Relaxed structures from a DFT study of the reaction O-In(NMe2)2* + H2O → O-In(NMe2)(OH)* + HNMe2 (co-reactant's ligand exchange; following O-H* + In(NMe2)3 → O-In(NMe2)2* + HNMe2; the grafted In is bonded to one O and one OH of the surface) on amorphous InGaZnO4 with 6.9 OH per nm²

They can include metastable forms and reference structures, such as a clean host or a free molecule. Learned potentials proposed many of the starting structures, and made any amorphous part.

A slab (C2Ga12H20In13NO56Zn12), relaxed in r2SCAN+rVV10 with the first 49 atoms held:
116
Lattice="10.829 0 0 0.3179 10.7511 0 0 0 27.5" pbc="T T F"
H 6.159 1.301 6.038
H 9.985 6.903 6
O 6.706 1.677 6.732
H 1.831 8.44 6.737
O 10.09 6.826 6.95
O 8.868 9.608 7.05
H 6.772 5.285 7.134
O 2.513 8.651 7.381
H 3.297 10.146 7.561
Zn 3.717 7.121 7.902
Zn 6.086 3.032 8.03
O 6.423 4.947 7.963
O 2.601 5.678 8.016
In 7.698 0.346 8.124
Zn 0.766 6.134 8.088
Ga 9.493 8.29 8.071
O 3.888 10.652 8.162
O 5.386 7.717 8.442
O 4.489 2.702 9.114
O 0.259 7.92 9.051
O 1.716 3.176 9.243
Zn 1.709 9.127 9.236
Ga 4.83 9.322 9.173
O 7.258 2.042 9.269
In 2.622 1.39 9.402
H 9.552 5.044 9.396
O 10.501 5.272 9.447
O 6.345 10.305 9.376
O 8.415 7.617 9.45
In 3.377 4.463 9.578
In 6.727 6.307 9.645
O 9.246 10.389 9.787
O 0.994 0.127 9.881
O 3.435 8.629 10.243
In 5.629 1.426 10.6
O 8.09 4.944 10.619
O 4.987 5.459 10.582
Ga 10.218 0.599 10.681
O 9.913 2.411 10.734
Zn 8.079 2.971 10.749
In 10.23 7.105 10.838
In 7.68 9.351 10.783
In 0.573 3.853 10.89
O 3.678 0.929 11.12
O 2.184 5.177 11.183
Zn 4.381 7.154 11.381
O 6.287 7.765 11.385
O 6.467 2.804 11.964
Zn 2.419 8.977 11.968
O 0.571 8.495 11.882
O 6.577 0.07 11.981
O 1.529 2.361 12.124
O 10.4 5.552 12.22
Zn 5.666 4.552 12.258
Ga 8.682 4.98 12.433
O 8.777 8.327 12.439
O 9.973 0.335 12.522
Ga 2.88 1.2 12.865
O 3.283 7.315 12.897
Ga 7.132 7.572 13.066
Ga 10.297 9.335 13.084
O 8.918 3.311 13.178
O 7.185 5.736 13.216
In 2.32 5.418 13.292
O 3.04 10.115 13.316
In 10.752 2.17 13.469
In 6.462 1.198 13.637
O 4.308 4.654 13.663
O 4.403 1.698 13.908
O 5.979 8.472 14.145
Zn 4.078 8.622 14.129
O 1.629 1.323 14.46
O 0.992 4.052 14.529
Ga 4.755 3.292 14.792
O 10.803 9.578 14.839
O 6.597 2.881 14.987
Ga 8.387 3.298 14.976
H 6.448 5.728 14.966
O 1.443 6.51 14.953
Zn 1.874 10.286 15.211
O 7.618 10.729 15.154
O 9.666 2.01 15.381
H 1.916 7.243 15.387
O 8.323 7.914 15.52
O 9.158 4.819 15.591
Ga 6.905 9.113 15.633
Zn 9.141 0.234 15.722
Ga 0.213 5.302 15.792
O 3.004 8.747 15.788
O 6.54 5.688 15.934
In 1.662 2.574 16.079
Zn 10.209 8.375 16.243
O 3.66 3.367 16.301
Ga 8.384 6.279 16.433
H 3.608 9.021 16.497
H 3.717 4.226 16.818
O 10.251 6.627 16.92
O 1.491 0.687 17.018
O 5.747 8.82 17.005
O 0.84 4.135 17.233
In 5.509 6.861 17.341
O 9.939 10.016 17.357
H 0.701 0.486 17.537
H 2.469 6.986 17.783
H 0.142 3.968 17.874
N 4.029 5.584 18.037
H 9.274 9.969 18.048
O 7.506 6.384 18.143
C 2.841 6.287 18.535
H 5.422 4.14 18.692
H 2.044 5.565 18.733
H 7.97 6.932 18.782
C 4.526 4.649 19.051
H 3.761 3.887 19.243
H 3.033 6.845 19.463
H 4.759 5.132 20.012

A slab (C2Ga12H20In13NO56Zn12), relaxed in r2SCAN+rVV10 with the first 49 atoms held:
116
Lattice="10.829 0 0 0.3179 10.7511 0 0 0 27.5" pbc="T T F"
H 6.159 1.301 6.038
H 9.985 6.903 6
O 6.706 1.677 6.732
H 1.831 8.44 6.737
O 10.09 6.826 6.95
O 8.868 9.608 7.05
H 6.772 5.285 7.134
O 2.513 8.651 7.381
H 3.297 10.146 7.561
Zn 3.717 7.121 7.902
Zn 6.086 3.032 8.03
O 6.423 4.947 7.963
O 2.601 5.678 8.016
In 7.698 0.346 8.124
Zn 0.766 6.134 8.088
Ga 9.493 8.29 8.071
O 3.888 10.652 8.162
O 5.386 7.717 8.442
O 4.489 2.702 9.114
O 0.259 7.92 9.051
O 1.716 3.176 9.243
Zn 1.709 9.127 9.236
Ga 4.83 9.322 9.173
O 7.258 2.042 9.269
In 2.622 1.39 9.402
H 9.552 5.044 9.396
O 10.501 5.272 9.447
O 6.345 10.305 9.376
O 8.415 7.617 9.45
In 3.377 4.463 9.578
In 6.727 6.307 9.645
O 9.246 10.389 9.787
O 0.994 0.127 9.881
O 3.435 8.629 10.243
In 5.629 1.426 10.6
O 8.09 4.944 10.619
O 4.987 5.459 10.582
Ga 10.218 0.599 10.681
O 9.913 2.411 10.734
Zn 8.079 2.971 10.749
In 10.23 7.105 10.838
In 7.68 9.351 10.783
In 0.573 3.853 10.89
O 3.678 0.929 11.12
O 2.184 5.177 11.183
Zn 4.381 7.154 11.381
O 6.287 7.765 11.385
O 6.467 2.804 11.964
Zn 2.419 8.977 11.968
O 0.566 8.498 11.883
O 6.583 0.07 11.98
O 1.532 2.363 12.126
O 10.4 5.555 12.218
Zn 5.659 4.547 12.256
Ga 8.682 4.983 12.432
O 9.976 0.34 12.524
O 8.769 8.331 12.457
Ga 2.884 1.199 12.867
O 3.287 7.314 12.897
Ga 7.118 7.576 13.063
Ga 10.297 9.34 13.09
O 8.927 3.322 13.186
O 7.183 5.74 13.215
In 2.314 5.419 13.291
O 3.031 10.118 13.314
In 10.763 2.173 13.481
In 6.481 1.184 13.642
O 4.299 4.637 13.666
O 4.423 1.683 13.891
Zn 4.064 8.629 14.137
O 5.972 8.462 14.159
O 1.652 1.339 14.472
O 0.964 4.043 14.534
Ga 4.782 3.272 14.776
O 10.783 9.588 14.85
H 6.465 5.703 14.925
O 1.438 6.512 14.936
O 6.62 2.865 14.985
Ga 8.405 3.307 14.986
Zn 1.859 10.309 15.233
O 7.591 10.718 15.19
O 9.668 2.004 15.38
H 1.917 7.243 15.373
O 9.17 4.817 15.639
O 8.293 7.927 15.642
Zn 9.121 0.236 15.737
Ga 6.863 9.106 15.666
Ga 0.227 5.314 15.814
O 2.963 8.75 15.773
O 6.526 5.641 15.896
In 1.676 2.602 16.092
O 3.731 3.275 16.315
Zn 10.209 8.397 16.278
Ga 8.396 6.272 16.493
H 3.56 8.971 16.506
H 3.83 4.092 16.861
O 10.277 6.645 16.929
O 1.471 0.724 17.026
O 5.669 8.776 17.011
O 0.961 4.225 17.262
In 5.527 6.797 17.313
O 9.974 10.051 17.375
H 0.672 0.538 17.536
H 1.655 4.723 17.713
O 3.954 5.588 17.825
H 9.344 10.009 18.098
H 7.106 4.219 18.178
N 7.477 6.294 18.271
H 3.951 5.406 18.77
H 7.879 8.29 18.772
C 7.551 4.947 18.86
H 8.594 4.658 19.043
C 8.041 7.292 19.186
H 9.116 7.133 19.322
H 7.015 4.904 19.815
H 7.55 7.247 20.164

A slab (C2Ga12H20In13NO56Zn12), relaxed in r2SCAN+rVV10 with the first 49 atoms held:
116
Lattice="10.829 0 0 0.3179 10.7511 0 0 0 27.5" pbc="T T F"
H 6.159 1.301 6.038
H 9.985 6.903 6
O 6.706 1.677 6.732
H 1.832 8.44 6.737
O 10.09 6.826 6.95
O 8.868 9.608 7.05
H 6.772 5.285 7.134
O 2.513 8.651 7.381
H 3.297 10.146 7.561
Zn 3.717 7.121 7.902
Zn 6.086 3.032 8.03
O 6.423 4.947 7.963
O 2.601 5.678 8.016
In 7.698 0.346 8.124
Zn 0.766 6.134 8.088
Ga 9.493 8.29 8.071
O 3.888 10.652 8.162
O 5.386 7.717 8.442
O 4.489 2.702 9.114
O 0.259 7.92 9.051
O 1.716 3.176 9.243
Zn 1.709 9.127 9.236
Ga 4.83 9.322 9.173
O 7.258 2.042 9.269
In 2.622 1.39 9.402
H 9.552 5.044 9.396
O 10.501 5.272 9.447
O 8.415 7.617 9.45
O 6.345 10.305 9.376
In 3.377 4.463 9.578
In 6.727 6.307 9.645
O 9.246 10.39 9.787
O 0.994 0.127 9.881
O 3.435 8.628 10.243
In 5.629 1.426 10.6
O 8.09 4.944 10.619
O 4.987 5.459 10.582
Ga 10.218 0.599 10.681
O 9.913 2.411 10.734
Zn 8.079 2.971 10.749
In 10.23 7.105 10.838
In 7.68 9.351 10.783
In 0.573 3.853 10.89
O 3.678 0.929 11.12
O 2.184 5.177 11.183
Zn 4.381 7.154 11.381
O 6.286 7.765 11.385
O 6.467 2.804 11.964
Zn 2.419 8.978 11.968
O 0.567 8.498 11.882
O 6.584 0.071 11.978
O 1.531 2.366 12.131
O 10.401 5.553 12.217
Zn 5.657 4.546 12.258
Ga 8.683 4.981 12.43
O 9.979 0.337 12.525
O 8.771 8.328 12.454
Ga 2.884 1.2 12.869
O 3.289 7.315 12.9
Ga 7.12 7.575 13.062
Ga 10.299 9.336 13.093
O 8.928 3.321 13.187
O 7.184 5.739 13.208
In 2.317 5.42 13.292
O 3.033 10.117 13.316
In 10.761 2.17 13.482
In 6.478 1.196 13.636
O 4.298 4.637 13.663
O 4.419 1.687 13.892
Zn 4.071 8.629 14.136
O 5.979 8.467 14.155
O 1.643 1.332 14.473
O 0.99 4.055 14.548
Ga 4.766 3.276 14.787
H 6.488 5.691 14.905
O 1.392 6.548 14.902
O 10.787 9.58 14.853
O 6.611 2.875 14.983
Ga 8.398 3.311 14.985
Zn 1.861 10.3 15.229
O 7.61 10.731 15.169
H 1.883 7.266 15.343
O 9.668 2.014 15.386
O 9.162 4.827 15.629
O 8.301 7.938 15.639
Zn 9.134 0.239 15.732
Ga 6.876 9.127 15.654
Ga 0.215 5.327 15.794
O 2.979 8.751 15.786
O 6.54 5.656 15.878
In 1.672 2.589 16.099
O 3.703 3.28 16.31
Zn 10.201 8.391 16.288
Ga 8.373 6.277 16.492
H 3.592 9.007 16.495
H 3.763 4.127 16.83
O 10.265 6.634 16.947
O 1.457 0.711 17.031
O 5.676 8.823 16.993
O 1 4.256 17.219
In 5.494 6.837 17.255
O 9.979 10.055 17.375
H 0.649 0.509 17.522
O 3.943 5.609 17.664
H 3.078 6.031 17.684
H 0.488 4.229 18.031
H 9.348 10.016 18.097
H 7.037 4.25 18.16
N 7.424 6.322 18.252
H 7.832 8.317 18.753
C 7.442 4.983 18.861
H 8.466 4.688 19.125
C 7.966 7.321 19.179
H 9.033 7.149 19.36
H 6.839 4.957 19.774
H 7.437 7.289 20.138

A slab (C2Ga12H20In13NO56Zn12), relaxed in r2SCAN+rVV10 with the first 49 atoms held:
116
Lattice="10.829 0 0 0.3179 10.7511 0 0 0 27.5" pbc="T T F"
H 6.159 1.301 6.038
H 9.985 6.903 6
O 6.706 1.677 6.732
H 1.831 8.44 6.737
O 10.09 6.826 6.95
O 8.868 9.608 7.05
H 6.772 5.285 7.134
O 2.513 8.651 7.381
H 3.297 10.146 7.561
Zn 3.717 7.121 7.902
Zn 6.086 3.032 8.03
O 6.423 4.947 7.963
O 2.601 5.678 8.016
In 7.698 0.346 8.124
Zn 0.766 6.134 8.088
Ga 9.493 8.29 8.071
O 3.888 10.652 8.162
O 5.386 7.717 8.442
O 4.489 2.702 9.114
O 0.259 7.92 9.051
O 1.716 3.176 9.243
Zn 1.709 9.127 9.236
Ga 4.83 9.322 9.173
O 7.258 2.042 9.269
In 2.622 1.39 9.402
H 9.552 5.044 9.396
O 10.501 5.272 9.447
O 6.345 10.305 9.376
O 8.415 7.617 9.45
In 3.377 4.463 9.578
In 6.727 6.307 9.645
O 9.246 10.389 9.787
O 0.994 0.127 9.881
O 3.435 8.629 10.243
In 5.629 1.426 10.6
O 8.09 4.944 10.619
O 4.987 5.459 10.582
Ga 10.218 0.599 10.681
O 9.913 2.411 10.734
Zn 8.079 2.971 10.749
In 10.23 7.105 10.838
In 7.68 9.351 10.783
In 0.573 3.853 10.89
O 3.678 0.929 11.12
O 2.184 5.177 11.183
Zn 4.381 7.154 11.381
O 6.287 7.765 11.385
O 6.467 2.804 11.964
Zn 2.419 8.977 11.968
O 6.636 0.117 11.946
O 0.573 8.457 11.974
O 1.553 2.366 12.196
O 10.399 5.537 12.212
Zn 5.698 4.592 12.27
O 8.78 8.317 12.349
Ga 8.674 4.982 12.428
O 10.028 0.364 12.528
Ga 2.912 1.219 12.887
O 3.266 7.33 12.868
Ga 10.195 9.361 13.06
O 8.952 3.307 13.188
O 7.16 5.702 13.187
Ga 7.158 7.56 13.165
In 2.33 5.424 13.26
O 2.964 10.113 13.4
In 10.794 2.189 13.548
In 6.537 1.283 13.578
O 4.282 4.645 13.646
O 4.446 1.685 13.887
O 5.942 8.691 14.022
H 0.747 7.362 14.13
Zn 4.055 8.563 14.145
O 1.66 1.392 14.641
O 1.052 4.106 14.567
O 1.224 6.701 14.649
Ga 4.758 3.286 14.756
O 10.686 9.573 14.809
O 7.423 0.067 15.01
O 6.619 2.985 14.98
Ga 8.423 3.363 14.978
O 8.1 7.751 14.976
Zn 1.733 10.279 14.958
O 9.69 2.092 15.452
O 9.16 4.955 15.514
Ga 6.996 9.226 15.458
Ga 0.206 5.458 15.661
Zn 9.191 0.281 15.76
O 3.78 7.999 15.967
In 1.708 2.769 16.2
O 3.789 3.331 16.334
Ga 8.526 6.541 16.252
H 3.087 8.518 16.444
Zn 10.837 8.644 16.654
O 10.263 6.858 16.801
O 1.777 9.501 16.765
H 3.953 4.144 16.882
H 6.644 4.202 16.922
O 1.142 4.651 17.125
In 5.324 7.258 17.167
O 6.469 8.924 17.153
H 1.789 10.32 17.312
O 9.634 10.018 17.412
H 3.255 5.91 17.57
N 7.231 6.112 17.64
O 1.319 1.391 17.666
O 4.175 5.668 17.745
H 8.762 9.75 17.728
C 7.047 4.66 17.824
H 0.401 1.444 17.953
H 0.741 4.762 17.991
H 7.998 4.171 18.073
H 6.338 4.476 18.634
H 7.796 7.774 18.823
C 7.699 6.694 18.922
H 8.668 6.271 19.209
H 6.981 6.47 19.718
